Relaxed structures: Ge/Hg0.3125Cd0.0625Mg0.625S on Ge(110)

Each layer is strained to the substrate's lattice, and an alloy is one quasirandom cell.

Bulk Hg0.3125Cd0.0625Mg0.625S, strained in its (110) plane (1 Cd, 5 Hg, 10 Mg and 16 S atoms), relaxed in r2SCAN+rVV10:
32
Lattice="7.9903 0 0 0 11.3 0 0 0 8.2509" pbc="T T T"
S 5.98 4.241 1.032
S 2.006 4.403 1.031
Mg 4.041 5.723 1.031
Mg 7.939 5.676 1.031
S 2.072 9.787 1.031
S 5.89 9.761 1.031
Hg 7.966 11.24 1.031
Mg 3.995 11.271 1.031
S 4.094 1.377 3.016
S 7.97 7.104 3.002
S 7.934 1.444 3.097
Hg 2.042 2.877 3.062
Mg 5.993 2.902 3.089
S 3.992 7.033 3.097
Mg 2.001 8.448 3.089
Mg 5.961 8.454 3.09
Hg 4.019 0.004 5.157
S 5.898 4.187 5.157
S 2.053 4.31 5.157
Mg 4.013 5.725 5.157
Hg 7.935 5.74 5.157
S 1.994 9.741 5.156
S 6.029 9.717 5.157
Cd 0.01 11.296 5.157
S 7.934 1.444 7.216
Mg 5.993 2.903 7.225
S 3.992 7.033 7.217
Mg 2.001 8.448 7.224
Mg 5.961 8.455 7.223
S 4.094 1.377 7.298
Hg 2.042 2.877 7.251
S 7.97 7.104 7.312

A superlattice of the two layers (2 Cd, 64 Ge, 10 Hg, 20 Mg and 32 S atoms), relaxed in r2SCAN:
128
Lattice="7.9903 0 0 0 11.3 0 0 0 32.4824" pbc="T T T"
Ge 5.996 4.324 0.882
Ge 1.997 10.014 0.882
Ge 5.987 9.998 0.907
Ge 4 0.099 1.079
Ge 7.981 0.099 1.064
Ge 4.064 5.803 1.097
Ge 7.917 5.814 1.114
Ge 1.992 4.535 1.164
Ge 4.007 1.685 2.966
Ge 7.973 1.679 2.955
Ge 5.992 3.114 3.004
Ge 4.005 7.374 2.989
Ge 7.976 7.374 3.01
Ge 1.995 8.772 2.983
Ge 5.991 8.791 3.022
Ge 1.994 3.066 3.086
Ge 3.988 0.264 4.975
Ge 7.989 0.262 4.964
Ge 5.988 4.497 5.014
Ge 3.992 5.909 4.968
Ge 7.986 5.908 4.983
Ge 1.994 10.145 5.005
Ge 5.988 10.161 5.032
Ge 1.994 4.498 5.052
Ge 3.988 1.673 6.981
Ge 7.987 1.677 6.963
Ge 1.993 3.087 7.037
Ge 5.986 3.085 7.011
Ge 3.99 7.322 6.972
Ge 7.985 7.325 6.983
Ge 1.993 8.736 7.009
Ge 5.987 8.735 7.017
Ge 3.99 0.256 8.977
Ge 7.984 0.257 8.95
Ge 1.99 4.504 9.023
Ge 5.987 4.497 9.013
Ge 3.99 5.912 8.974
Ge 7.982 5.914 8.982
Ge 1.991 10.146 9.013
Ge 5.988 10.146 9.016
Ge 7.985 1.665 10.941
Ge 3.988 1.667 10.973
Ge 1.991 3.078 11.011
Ge 5.987 3.078 11.017
Ge 3.991 7.333 10.961
Ge 7.981 7.322 10.98
Ge 1.989 8.736 11.024
Ge 5.988 8.74 11.025
Ge 7.986 0.237 12.913
Ge 3.988 0.287 12.984
Ge 2 4.54 12.979
Ge 5.978 4.536 13.001
Ge 7.984 5.94 12.991
Ge 3.989 5.953 12.964
Ge 2.007 10.148 13.044
Ge 5.971 10.156 13.036
Ge 0.001 1.683 14.856
Ge 2.059 2.981 14.87
Ge 5.923 2.967 14.902
Ge 2.002 8.56 14.939
Ge 5.978 8.566 14.92
Ge 3.982 1.497 15.104
Ge 3.995 7.155 15.078
Ge 7.98 7.18 15.084
Hg 7.989 0.107 16.769
S 2.003 4.104 16.932
S 5.991 4.025 17.042
Mg 7.971 5.479 17.039
S 2.009 9.649 17.037
S 5.968 9.651 17.009
Mg 4.018 5.503 17.083
Mg 3.988 11.074 17.065
Hg 1.991 2.536 19.031
S 0 6.843 19.028
Mg 2.014 8.195 19.037
Mg 5.992 8.206 19.006
S 4.087 1.113 19.079
Mg 5.994 2.599 19.099
S 4.01 6.8 19.129
S 7.903 1.148 19.17
S 5.901 3.933 21.136
S 2.061 4.083 21.068
S 6.029 9.421 21.111
S 2.009 9.458 21.125
Mg 4.03 5.475 21.169
Hg 7.926 5.496 21.199
Cd 0.012 10.988 21.206
Hg 4.036 11.014 21.213
Hg 2.023 2.637 23.139
S 7.935 1.182 23.228
Mg 5.994 2.628 23.2
S 4.008 6.772 23.223
Mg 2.029 8.188 23.201
Mg 5.969 8.199 23.198
S 4.082 1.14 23.305
S 7.985 6.868 23.327
S 5.996 3.984 25.235
S 2.012 4.13 25.215
S 5.887 9.529 25.225
S 2.071 9.55 25.224
Mg 4.042 5.436 25.265
Mg 7.961 5.408 25.27
Mg 3.986 11.024 25.273
Hg 7.965 11.007 25.324
Hg 2.06 2.619 27.247
S 7.98 6.852 27.223
Mg 2.023 8.175 27.23
Mg 5.97 8.196 27.247
S 4.093 1.097 27.265
Mg 5.983 2.611 27.251
S 4.009 6.77 27.316
S 7.94 1.193 27.38
S 5.903 3.934 29.294
S 2.081 4.025 29.348
S 2.004 9.475 29.279
S 6.03 9.468 29.299
Mg 4.015 5.447 29.366
Hg 7.98 5.419 29.356
Cd 0.026 11.024 29.443
Hg 4.016 11.044 29.458
Mg 5.999 2.655 31.356
S 3.997 6.852 31.442
Mg 2.018 8.314 31.398
Mg 5.975 8.315 31.411
S 4.007 1.245 31.507
S 7.978 1.233 31.486
S 7.988 6.917 31.521
Hg 1.987 2.979 31.726
